Relaxed structures: amorphous Ge38P11Te39Se12

A learned potential made each cell by melting and quenching, and DFT then relaxed it at 0 K.

A cell of the glass, with its volume free (Ge37P10Se12Te38), relaxed in r2SCAN+rVV10:
97
Lattice="14.1227 0 0 0 14.1227 0 0 0 14.1227" pbc="T T T"
Te 12.323 2.887 0.084
Te 9.13 7.805 0.187
Te 7.674 12.164 0.581
Te 5.324 1.549 0.695
Te 8.743 3.599 0.932
Ge 3.473 6.194 0.872
Se 5.426 9.027 0.863
Ge 13.068 10.819 1.093
Te 12.25 13.588 1.075
Ge 0.375 3.461 1.603
Ge 1.359 9.395 1.759
Se 1.29 1.184 2.028
Ge 6.296 3.768 1.977
Ge 8.925 5.916 2.093
Se 13.881 7.572 2.085
Ge 7.689 9.681 2.083
Te 3.211 12.125 2.191
Se 11.026 9.915 2.279
Ge 3.547 1.839 2.541
Ge 6.075 13.383 2.942
Te 3.658 4.339 3.373
Te 11.098 5.552 3.498
Te 6.796 6.591 3.583
Te 8.451 0.562 3.706
Ge 12.667 8.834 3.733
Te 3.137 8.215 3.86
Ge 1.035 4.13 3.986
Ge 4.171 10.587 4.063
P 0.033 10.658 4.186
Te 6.666 11.1 4.438
Te 7.035 2.761 4.512
Ge 1.944 13.076 4.563
Te 4.256 0.554 4.74
Te 10.35 11.874 4.828
Ge 9.698 3.972 5.36
Te 0.518 6.21 5.436
Se 9.347 8.371 5.378
Te 0.319 2.123 5.516
Ge 11.751 7.421 5.661
Ge 8.306 6.221 5.839
Ge 1.474 9.292 5.797
Ge 12.738 11.328 5.884
Se 3.118 11.341 6.097
Te 10.447 0.2 6.214
P 11.693 4.307 7.11
Te 4.463 3.831 7.179
Ge 9.805 10.104 7.288
Te 6.43 14.033 7.28
Ge 0.033 4.087 7.379
Se 12.309 9.524 7.425
Te 13.009 13.412 7.361
Te 3.609 7.701 7.686
Se 6.465 10.024 7.944
Te 2.308 0.207 8.062
P 7.094 6.219 8.113
Te 8.702 2.665 8.23
Ge 4.547 1.5 8.31
P 11.215 2.53 8.289
P 10.981 6.025 8.294
Ge 2.283 5.492 8.593
Ge 8.955 5.111 9.073
Ge 7.25 8.231 9.325
Te 9.351 12.626 9.352
Ge 5.674 4.508 9.509
Te 1.342 10.754 9.574
Ge 5.66 11.635 9.587
P 7.049 13.548 9.665
Ge 3.221 12.576 9.785
Te 0.063 2.487 10.003
Te 0.171 6.854 10.209
Te 9.696 8.666 10.193
P 11.879 3.278 10.258
Ge 3.372 8.077 10.326
Ge 11.787 5.748 10.599
Se 3.749 5.584 10.71
Te 5.09 1.875 10.86
Te 12.656 13.768 11.139
P 5.872 8.434 11.277
Ge 8.782 10.891 11.256
P 6.376 10.528 11.595
Ge 14.045 11.522 11.64
Te 8.644 4.779 11.666
Te 3.314 13.986 12.022
Ge 10.407 2.817 12.195
Se 9.075 0.773 12.58
Te 12.33 9.833 12.677
Ge 0.628 6.196 12.757
Ge 10.8 13.297 12.991
Te 2.121 8.294 13.427
P 9.812 11.159 13.352
Se 1.375 12.131 13.421
Ge 0.193 0.359 13.467
Ge 6.618 7.52 13.456
Te 2.108 4.127 13.723
Se 5.518 5.44 13.709
Ge 5.25 11.287 13.723
Te 12.428 5.695 13.994

A cell of the glass, with its volume free (Ge39P12Se12Te40), relaxed in r2SCAN+rVV10:
103
Lattice="14.4881 0 0 0 14.4881 0 0 0 14.4881" pbc="T T T"
Ge 11.948 0.728 0.05
Ge 4.351 3.737 0.101
Se 4.778 1.438 0.205
Ge 10.066 5.579 0.209
Ge 6.273 13.083 0.203
P 13.159 4.336 0.309
Ge 3.912 10.783 0.418
Ge 7.157 0.931 0.802
Ge 10.14 12.457 1.024
P 13.639 13.704 0.997
Ge 13.245 7.892 1.2
P 1.76 11.881 1.241
P 0.865 0.567 1.333
Te 7.222 7.87 1.311
P 12.699 2.567 1.592
P 11.978 5.765 1.552
Te 8.77 3.981 1.763
Ge 2.816 6.797 2.149
Te 10.607 9.808 2.064
Ge 7.659 10.653 2.105
Se 5.337 11.953 2.167
Se 0.561 10.421 2.367
Te 4.17 4.606 2.542
P 0.17 2.241 2.605
P 2.052 13.713 2.642
Te 0.373 6.405 2.838
Ge 13.258 12.147 2.945
Te 8.557 13.189 3.129
Ge 11.283 3.907 3.281
Te 3.843 8.75 3.633
Te 11.306 0.555 3.762
Ge 6.334 7.514 3.922
Te 6.945 2.125 4.028
P 0.54 13.252 4.201
Ge 13.834 0.776 4.324
Te 9.569 6.589 4.498
Ge 9.864 9.225 4.517
Ge 10.784 12.52 4.647
Te 7.345 9.951 4.95
Te 13.983 4.179 5.221
Te 2.992 1.495 5.296
Te 6.122 4.304 5.544
Te 3.916 11.886 5.583
Te 6.725 0.295 6.156
Ge 4.41 7.708 6.201
Te 11.743 9.559 6.403
Te 2.534 5.811 6.573
Te 9.878 2.898 6.741
Te 13.766 1.589 6.821
P 8.647 6.653 6.789
Te 12.678 5.903 6.925
Te 9.273 12.848 6.948
Ge 2.846 13.875 6.922
Ge 3.829 3.358 7.009
P 13.128 13.485 7.125
Ge 3.463 9.91 7.251
Ge 7.93 4.509 7.63
Ge 6.947 8.34 7.554
Ge 5.381 1.657 8.019
Ge 0.744 12.994 7.99
Te 0.976 10.324 8.19
Ge 10.413 10.937 8.244
Ge 10.394 7.267 8.339
Ge 0.397 6.774 8.441
Ge 8.821 0.747 8.544
Ge 11.685 3.743 8.587
Se 4.025 14.392 8.98
Te 5.028 10.696 9.204
Te 6.119 6.334 9.34
Ge 12.549 13.74 9.383
Te 2.107 2.689 9.468
Te 8.885 9.232 9.528
Se 10.099 5.309 9.9
Te 12.794 8.287 9.866
Te 6.889 2.523 9.96
Se 11.681 11.648 10.15
Te 0.35 4.7 10.271
Te 10.972 1.127 10.353
Ge 4.945 8.386 10.424
Te 7.762 12.996 10.358
Te 0.445 13.863 10.448
Se 2.617 7.899 10.644
Ge 2.001 10.298 10.844
Ge 2.934 4.615 11.32
Ge 6.293 0.422 11.666
Ge 11.67 6.412 11.68
Ge 14.297 9.246 11.908
Ge 9.677 13.699 12.105
Se 6.066 9.048 12.429
Te 13.769 1.49 12.658
Se 8.283 1.242 13.027
Te 6.083 4.851 12.99
Te 11.337 3.888 13.065
Te 9.693 7.595 13.096
Te 14.161 6.961 13.216
Se 4.45 12.561 13.227
Ge 1.867 1.031 13.494
Se 2.116 3.62 13.618
Te 13.038 10.931 13.596
Ge 5.525 7.257 13.907
P 0.366 12.622 14.003
Te 2.92 7.36 14.103
Se 8.192 11.61 14.115

A cell of the glass, with its volume free (Ge37P10Se12Te38), relaxed in r2SCAN+rVV10:
97
Lattice="14.1322 0 0 0 14.1322 0 0 0 14.1322" pbc="T T T"
P 3.207 6.898 0.102
Te 12.616 11.896 0.231
Te 11.4 1.1 0.336
Ge 1.981 1.586 0.346
Se 3.535 13.79 0.349
Ge 7.216 6.245 0.671
Te 13.327 7.899 0.689
Te 7.365 1.145 1.002
Ge 10.173 3.483 1.105
Ge 5.181 7.704 1.083
Ge 10.408 10.784 1.14
Te 2.068 10.901 1.658
Ge 10.357 8.3 1.93
Se 12.331 4.495 2.047
Te 2.163 5.612 1.973
Te 0.332 0.596 2.343
Se 5.875 12.031 2.471
Te 7.861 4.716 2.701
Ge 0.51 9.235 2.931
Te 4.454 1.851 3.025
Te 9.979 12.425 3.235
Te 4.698 8.515 3.532
Te 8.139 8.634 3.642
Ge 14.089 3.182 3.704
Ge 2.265 7.564 3.704
Ge 7.643 11.154 3.729
Ge 2.334 0.666 4.007
Ge 5.589 13.646 4.335
Te 13.665 11.157 4.391
Ge 11.143 10.287 4.666
Te 11.639 2.699 4.847
Te 5.844 5.359 4.889
Te 12.716 7.297 4.854
Te 7.836 1.932 5.07
Te 3.126 12.622 5.135
P 0.218 5.5 5.487
Ge 5.099 2.705 5.575
P 2.174 6.447 5.769
Te 12.011 0.135 5.878
Te 1.718 2.321 5.94
Se 9.728 5.763 5.895
Se 6.85 11.506 6.081
Ge 9.359 13.462 6.146
Ge 7.866 4.284 6.204
Ge 13.232 8.866 6.989
Ge 8.39 9.691 7.149
Te 10.797 11.292 7.159
Te 1.755 8.371 7.288
Te 5.785 7.905 7.389
Ge 12.728 2.579 7.517
P 13.694 5.016 7.541
Ge 2.45 0.179 7.571
Se 4.865 0.615 7.828
Te 0.695 12.344 7.916
Ge 10.519 5.692 8.135
P 12.617 6.757 8.298
Se 8.606 0.2 8.366
Te 3.754 4.442 8.453
Ge 6.563 12.691 8.487
Te 7.174 3.846 8.695
Se 10.84 3.444 8.938
Ge 1.291 4.559 9.124
Ge 6.922 6.379 9.222
Te 3.808 11.145 9.214
Se 9.231 7.062 9.587
Ge 5.651 9.369 9.61
Te 8.02 10.546 9.748
P 2.27 1.258 9.785
P 0.426 2.436 9.756
Ge 4.614 2.18 9.867
Se 12.149 0.231 9.964
Ge 9.905 13.18 10.206
Ge 13.841 12.529 10.355
Ge 12.427 6.562 10.748
Te 11.651 9.175 11.036
Te 1.058 6.297 11.075
P 1.646 13.828 11.15
Te 5.752 7.385 11.349
Se 8.834 0.997 11.494
Se 5.617 13.848 11.457
Ge 11.46 2.102 11.75
Te 1.404 9.932 11.774
P 14.024 2.597 11.881
Ge 3.63 12.333 11.876
P 0.483 0.66 12.772
Te 6.989 4.471 12.78
Te 10.739 4.706 12.807
Ge 1.154 4.341 13.019
Ge 13.236 9.776 12.968
Te 4.393 3.451 13.198
Te 8.703 11.562 13.421
Ge 5.317 0.924 13.505
Ge 9.09 0.002 13.618
Te 5.225 9.819 13.564
Te 9.004 7.811 13.734
Ge 2.691 9.214 13.947
Ge 13.05 5.226 14

A cell of the glass, with its volume free (Ge39P12Se12Te40), relaxed in r2SCAN+rVV10:
103
Lattice="14.5426 0 0 0 14.5426 0 0 0 14.5426" pbc="T T T"
Te 5.613 0.627 0.055
Se 11.761 13.534 0.085
Ge 12.883 2.593 0.333
Ge 9.925 6.516 0.276
Te 4.305 8.433 0.661
Se 8.449 8.497 0.652
Ge 7.394 13.363 0.842
Te 0.605 1.382 1.029
Te 1.216 5.102 1.522
Te 12.198 7.248 1.722
P 8.701 0.409 1.954
Se 11.288 2.99 2.026
Se 10.956 11.058 1.99
Ge 6.766 1.911 2.217
Te 3.63 14.493 2.207
Se 6.452 11.713 2.294
Ge 1.205 8.83 2.366
Te 2.802 10.898 2.508
Te 8.835 5.422 2.631
Ge 0.309 12.192 2.654
Te 3.749 4.895 2.797
Ge 10.92 9.012 3.258
Ge 11.534 5.031 3.428
Ge 14.437 1.004 3.497
Ge 1.691 6.665 3.577
Te 12.23 14.225 3.625
P 5.365 0.649 3.833
Ge 8.818 7.713 3.938
P 8.861 14.026 3.933
P 14.5 10.089 4.017
Ge 6.62 13.255 4.087
Te 6.189 8.469 4.292
Te 0.015 3.457 4.414
Te 1.664 13.906 4.497
Te 6.373 4.212 4.705
P 12.621 9.377 4.97
P 8.617 1.415 5.071
Te 9.369 10.975 5.282
Ge 2.581 4.355 5.484
Ge 1.721 10.492 5.672
Te 13.229 7.13 5.873
Te 2.928 7.882 5.92
P 9.073 6.875 6.125
Se 3.48 2.128 6.195
Ge 6.704 6.444 6.161
Ge 11.779 13.767 6.204
P 6.8 0.999 6.263
Te 10.974 3.603 6.317
Ge 6.375 12.2 6.302
P 10.277 1.226 6.539
P 5.549 2.858 6.737
Ge 6.48 9.771 6.68
Ge 13.51 2.906 6.764
Ge 11.86 10.993 6.807
Ge 8.85 9.045 6.975
Te 4.134 13.094 7.371
Te 13.704 0.447 7.575
Te 14.533 10.517 7.839
Te 0.561 4.564 7.926
Ge 0.345 7.803 7.986
Te 4.388 9.032 8.104
Ge 7.884 12.789 8.199
P 7.497 0.632 8.301
Se 3.981 5.264 8.593
P 9.641 1.113 8.665
Ge 5.899 6.786 8.671
Te 10.533 9.552 8.865
Ge 5.827 2.192 9.199
Te 10.284 13.247 9.197
Ge 11.212 6.342 9.326
Te 7.834 3.878 9.837
Se 12.002 3.847 9.868
Ge 4.745 12.591 9.862
Te 6.869 11.103 9.959
Te 1.002 13.147 10.055
Ge 3.033 1.691 10.242
Te 13.505 7.368 10.432
Ge 14.283 4.704 10.684
Ge 3.936 4.137 10.76
Te 5.25 0.218 11.25
Ge 2.868 11.726 11.203
Se 12.75 0.811 11.302
Se 2.576 9.358 11.28
Se 9.82 6.207 11.48
Te 6.178 7.49 11.458
Ge 6.191 4.858 11.561
Te 13.163 11.21 11.736
Ge 10.995 4.234 12.02
Ge 0.208 14.365 12.268
Te 2.505 5.569 12.492
Te 1.752 1.92 12.606
Te 11.363 9.294 12.673
Te 9.498 2.245 12.844
Ge 11.712 0.996 13.409
Te 8.341 12.097 13.357
Ge 4.697 6.59 13.463
Te 13.063 4.875 13.576
Ge 2.508 9.66 13.671
Te 3.137 12.213 13.746
Se 6.242 4.772 13.972
Ge 13.99 12.582 14.008
Te 0.14 8.961 14.501
Ge 9.835 10.295 14.524

A cell of the glass, with its volume free (Ge37P10Se12Te38), relaxed in r2SCAN+rVV10:
97
Lattice="14.2099 0 0 0 14.2099 0 0 0 14.2099" pbc="T T T"
P 4.704 5.924 0.389
P 7.981 7.168 0.634
P 6.51 8.791 0.587
Te 8.859 11.947 0.738
Te 5.877 2.165 0.817
Te 4.404 11.847 0.823
Te 13.472 2.293 0.954
P 6.754 5.32 1.02
Ge 13.621 4.878 1.189
Te 11.361 8.221 1.248
Ge 3.406 3.925 1.423
P 4.574 7.911 1.376
Ge 0.828 13.022 1.444
Ge 2.045 10.835 1.717
Te 9.803 3.688 2.134
Ge 11.495 5.76 2.221
Se 12.78 13.133 2.226
Ge 6.809 14.038 2.198
Te 2.436 0.756 2.258
P 7.725 8.48 2.413
Se 1.381 5.413 2.531
Te 13.527 8.989 2.846
Te 9.227 0.584 3.121
P 6.243 5.376 3.163
P 5.872 7.509 3.197
Ge 12.672 11.326 3.819
Te 2.526 9.734 4.026
Ge 8.544 5.619 4.063
Se 5.606 0.95 4.225
Ge 3.833 12.188 4.348
Te 6.447 11.129 4.427
Se 11.987 5.558 4.536
Se 0.198 2.183 4.638
Ge 11.04 3.235 4.569
Te 10.211 11.223 4.613
Ge 1.109 4.42 4.79
Ge 10.316 8.459 4.754
Ge 7.758 1.312 5.133
Ge 5.473 8.686 5.393
Te 3.648 4.017 5.458
Te 14.19 11.997 5.808
Te 8.505 3.699 6.011
Te 7.94 7.764 6.055
Te 0.876 6.671 6.22
Ge 3.455 1.358 6.526
Te 11.501 0.441 6.872
Ge 13.667 1.891 6.914
Ge 6.326 12.067 6.919
Te 3.774 12.452 7.124
Te 11.753 8.838 7.163
Te 8.022 14.01 7.308
Se 12.45 3.867 7.465
Ge 12.036 12.039 7.459
Te 1.4 9.315 7.785
Ge 3.781 4.481 8.087
Se 5.01 6.58 8.142
Te 5.294 2.378 8.319
Ge 14.124 5.354 8.278
Te 1.466 1.625 8.569
Te 7.105 10.43 8.816
Ge 12.372 6.97 8.907
Te 9.79 6.282 8.982
Ge 3.377 8.102 8.988
Te 10.255 2.165 9.542
Te 13.915 12.459 9.459
Ge 10.114 9.122 9.579
Ge 1.749 4.371 9.725
Ge 4.769 9.956 9.871
Ge 0.571 10.053 10.377
Te 9.978 12.531 10.47
Te 3.341 12.003 10.712
Ge 9.68 4.386 10.842
Te 2.211 6.907 11.002
Te 12.468 8.5 11.009
Te 7.124 4.594 11.124
Se 13.214 2.427 11.268
Ge 9.174 0.663 11.381
Te 6.628 0.203 11.502
Ge 12.599 13.313 11.718
P 3.981 3.53 11.822
Ge 4.66 5.926 12.034
Se 5.142 8.91 12.037
Ge 0.824 3.757 12.099
Se 8.801 9.263 12.227
Ge 6.046 2.572 12.426
Ge 10.066 11.196 12.802
Ge 3.536 10.561 12.904
Te 10.67 5.041 13.109
Te 1.03 13.443 13.081
Ge 11.808 2.686 13.205
Te 12.6 11.005 13.162
Se 0.111 5.759 13.272
Ge 6.989 10.763 13.257
P 2.652 2.967 13.436
Se 10.16 0.971 13.541
Ge 3.443 0.617 13.939
Te 1.52 9.253 13.906

A cell of the glass, with its volume free (Ge39P12Se12Te40), relaxed in r2SCAN+rVV10:
103
Lattice="14.5796 0 0 0 14.5796 0 0 0 14.5796" pbc="T T T"
Ge 6.762 3.38 0.161
P 3.591 9.009 0.205
Ge 8.623 0.233 0.328
Te 9.057 4.74 0.545
Ge 2.188 4.551 0.584
P 1.965 10.467 0.639
Te 3.862 0.948 0.664
Ge 12.743 5.947 0.713
Ge 11.679 14.018 0.743
Se 10.701 1.613 0.777
Ge 7.77 7.121 0.809
Ge 14.348 7.843 0.815
Te 14.126 3.733 1.038
P 4.951 11.85 1.009
Te 5.328 5.887 1.078
Te 14.196 14.064 1.227
Se 13.378 9.556 2.136
P 3.066 11.702 2.109
P 6.607 12.723 2.064
Te 1.593 6.663 2.307
Te 10.328 12.41 2.269
Te 7.434 1.978 2.417
Ge 3.899 8.118 2.433
Ge 5.544 0.194 2.582
Te 11.104 6.073 2.885
Te 7.571 9.619 3.134
Te 3.608 3.821 3.545
P 3.602 10.293 3.697
Te 7.832 5.512 3.999
Te 10.748 1.855 4.254
Ge 6.206 11.716 4.317
Ge 14.122 9.504 4.427
Ge 10.374 13.842 4.395
Te 14.262 3.026 4.692
Ge 5.434 5.081 4.922
Te 4.674 0.111 5.01
Ge 7.337 7.897 5.044
Ge 11.889 7.401 5.053
Te 11.63 10.02 5.144
Ge 1.691 10.686 5.121
Se 14.259 7.313 5.395
Ge 2.044 3.463 5.641
Te 1.382 13.206 5.631
Te 8.314 12.998 5.738
Te 4.824 7.454 5.799
Se 12.282 13.355 5.767
Ge 7.042 1.117 6.07
Ge 11.86 1.048 6.469
P 5.799 3.464 6.558
P 13.885 2.031 7.017
Te 10.672 6.288 7.096
Ge 8.778 8.122 7.136
Te 2.272 5.595 7.163
Se 2.701 1.901 7.439
Te 2.125 9.398 7.364
Se 7.561 4.465 7.485
Ge 4.006 3.837 8.067
Ge 13.142 4.053 8.119
Te 9.84 10.374 8.089
P 13.693 11.019 8.058
Ge 0.621 12.795 8.132
Te 10.043 0.925 8.313
Te 6.054 11.498 8.302
Te 6.483 0.743 8.783
Ge 3.625 10.836 8.942
Se 13.114 7.91 9.234
Ge 12.008 12.355 9.211
Te 7.264 7.646 9.25
Te 13.879 0.085 9.449
Ge 11.324 2.871 9.503
Ge 7.162 3.197 9.489
Se 2.507 12.835 9.593
P 14.224 9.817 9.85
Te 0.389 4.018 10.147
Ge 11.096 9.002 10.114
Ge 1.577 1.553 10.238
Ge 7.129 10.09 10.296
Te 4.891 4.157 10.485
Te 9.353 4.434 10.488
Te 3.536 9.191 10.972
P 12.501 10.703 10.962
Se 9.08 11.167 11.139
Te 11.996 1.536 11.724
Ge 5.482 10.533 12.135
Se 5.592 12.982 12.063
Ge 10.231 7.715 12.225
Ge 13.903 3.235 12.644
Te 12.007 5.706 12.614
Te 7.624 7.376 12.64
Te 7.611 1.636 12.749
Se 1.195 1.468 12.824
Ge 9.957 3.194 12.938
Se 2.166 5.735 13.014
Te 0.16 8.721 12.993
Te 10.595 13.192 13.065
Ge 14.405 13.911 13.14
Te 1.98 12.003 13.161
Ge 4.241 6.913 13.259
Ge 12.955 10.814 13.355
Ge 8.832 11.201 13.656
Ge 4.151 13.324 13.912
Te 10.808 9.311 14.23
P 5.536 9.976 14.527
